Relaxed structures: Tl(0001) on N-ended TaN(11−21) (ε-TaN structure)

The metal film is strained to fit the substrate, and the learned potential PET-MAD placed it. DFT then relaxed the substrate's upper half and the film's two nearest planes, with the rest of the film rigid.

The strained film alone (40 Tl atoms), relaxed in r2SCAN+rVV10:
40
Lattice="6.792 5.886 0 -4.2553 11.7721 0 0 0 30.4382" pbc="T T F"
Tl 0.793 4.578 16.379
Tl 4.358 4.56 16.402
Tl -1.157 7.514 16.392
Tl 2.404 7.511 16.387
Tl 5.966 7.514 16.392
Tl 4.017 10.445 16.377
Tl -3.112 10.455 16.388
Tl 0.459 10.459 16.392
Tl -1.531 13.409 16.364
Tl 2.075 13.397 16.387
Tl 1.1 2.449 19.115
Tl -0.857 5.384 19.114
Tl 2.706 5.394 19.118
Tl -2.811 8.334 19.119
Tl 0.745 8.339 19.123
Tl 4.32 8.33 19.116
Tl -1.205 11.276 19.121
Tl 2.374 11.275 19.115
Tl 0.416 14.215 19.131
Tl 2.024 17.16 19.118
Tl 0.846 4.551 21.73
Tl 4.414 4.551 21.73
Tl -1.11 7.494 21.73
Tl 2.458 7.494 21.73
Tl 6.026 7.494 21.73
Tl -3.066 10.437 21.73
Tl 0.502 10.437 21.73
Tl 4.07 10.437 21.73
Tl -1.454 13.38 21.73
Tl 2.114 13.38 21.73
Tl 0.961 2.589 24.488
Tl -0.995 5.532 24.488
Tl 2.573 5.532 24.488
Tl 6.141 5.532 24.488
Tl -2.951 8.475 24.488
Tl 0.617 8.475 24.488
Tl 4.185 8.475 24.488
Tl -1.339 11.418 24.488
Tl 2.229 11.418 24.488
Tl 0.273 14.361 24.488

The substrate's slab alone (45 N and 45 Ta atoms), relaxed in r2SCAN+rVV10:
90
Lattice="6.792 5.886 0 -4.2553 11.7721 0 0 0 30.4382" pbc="T T F"
Ta 0.936 1.137 5.502
N -0.17 2.947 5.5
Ta -0.413 5.121 5.502
Ta 5.533 5.121 5.502
N -2.049 6.472 5.503
N 3.898 6.472 5.503
Ta 1.781 7.023 5.502
N 0.675 8.833 5.5
Ta 0.432 11.007 5.502
N -1.203 12.358 5.503
Ta 2.627 12.909 5.502
N 1.521 14.719 5.5
N 1.604 5.009 5.946
N -3.497 10.895 5.946
N 2.45 10.895 5.946
Ta -1.084 8.114 6.273
Ta 4.863 8.114 6.273
Ta -0.238 13.999 6.273
Ta 0.992 3.452 7.27
Ta 3.235 5.393 7.268
Ta 1.837 9.338 7.27
Ta -1.865 11.279 7.268
Ta 4.081 11.279 7.268
Ta 2.683 15.224 7.27
N 1.209 1.311 7.514
N -0.623 4.874 7.514
N 5.324 4.874 7.514
N 2.055 7.197 7.514
N 0.223 10.76 7.514
N 2.9 13.083 7.514
N 3.093 3.297 7.776
N -2.008 9.183 7.776
N 3.938 9.183 7.776
Ta 0.267 6.555 8.24
Ta 6.213 6.555 8.24
Ta 1.113 12.441 8.24
Ta -1.282 3.767 9.216
Ta -2.701 7.691 9.216
Ta 3.246 7.691 9.216
Ta -0.437 9.653 9.216
Ta -1.855 13.577 9.216
Ta 0.409 15.539 9.216
N 0.802 3.241 9.424
N 3.469 5.553 9.424
N 1.648 9.127 9.424
N -1.631 11.439 9.424
N 4.315 11.439 9.424
N 2.493 15.014 9.424
N -0.616 7.573 9.768
N 5.33 7.573 9.768
N 0.229 13.459 9.768
Ta 1.689 4.901 10.219
Ta -3.412 10.787 10.219
Ta 2.535 10.787 10.219
Ta 0.166 2.103 11.136
Ta -1.256 6.025 11.139
Ta 4.691 6.025 11.139
Ta 1.011 7.989 11.136
Ta -0.41 11.911 11.139
Ta 1.857 13.875 11.136
N -1.09 3.914 11.34
N -0.244 9.8 11.34
N 0.601 15.686 11.34
N 3.074 7.45 11.389
N -2.027 13.336 11.389
N 3.92 13.336 11.389
N 0.794 5.962 11.774
N 6.74 5.962 11.774
N 1.639 11.848 11.774
Ta 3.084 3.231 12.159
Ta -2.017 9.117 12.159
Ta 3.93 9.117 12.159
Ta 0.104 4.228 13.138
Ta 2.486 6.07 13.055
Ta 0.95 10.114 13.138
Ta -2.614 11.956 13.055
Ta 3.332 11.956 13.055
Ta 1.795 16 13.138
N -1.434 5.835 13.3
N 4.513 5.835 13.3
N -0.588 11.721 13.3
N 2.1 4.212 13.561
Ta -0.075 7.299 13.618
Ta 5.872 7.299 13.618
N -3.001 10.098 13.561
N 2.946 10.098 13.561
Ta 0.771 13.185 13.618
N -0.942 3.158 14.326
N -0.096 9.044 14.326
N 0.749 14.93 14.326

The strained film alone (40 Tl atoms), relaxed in r2SCAN+rVV10:
40
Lattice="6.792 5.886 0 -4.2553 11.7721 0 0 0 30.4382" pbc="T T F"
Tl 0.712 4.412 16.454
Tl 4.28 4.412 16.454
Tl -1.243 7.355 16.454
Tl 2.324 7.355 16.454
Tl 5.892 7.355 16.454
Tl -3.199 10.298 16.454
Tl 0.369 10.298 16.454
Tl 3.936 10.298 16.454
Tl -1.587 13.241 16.454
Tl 1.981 13.241 16.454
Tl 1.023 2.283 19.169
Tl -0.933 5.226 19.169
Tl 2.635 5.226 19.169
Tl -2.889 8.169 19.169
Tl 0.679 8.169 19.169
Tl 4.247 8.169 19.169
Tl -1.277 11.112 19.169
Tl 2.291 11.112 19.169
Tl 0.335 14.055 19.169
Tl 1.947 16.998 19.169
Tl 0.755 4.401 21.763
Tl 4.323 4.401 21.763
Tl -1.201 7.344 21.763
Tl 2.367 7.344 21.763
Tl 5.935 7.344 21.763
Tl -3.157 10.287 21.763
Tl 0.411 10.287 21.763
Tl 3.979 10.287 21.763
Tl -1.544 13.23 21.763
Tl 2.023 13.23 21.763
Tl 0.87 2.439 24.521
Tl -1.086 5.382 24.521
Tl 2.482 5.382 24.521
Tl 6.05 5.382 24.521
Tl 0.526 8.325 24.521
Tl 4.094 8.325 24.521
Tl -1.43 11.268 24.521
Tl 2.138 11.268 24.521
Tl 0.182 14.211 24.521
Tl 3.75 14.211 24.521
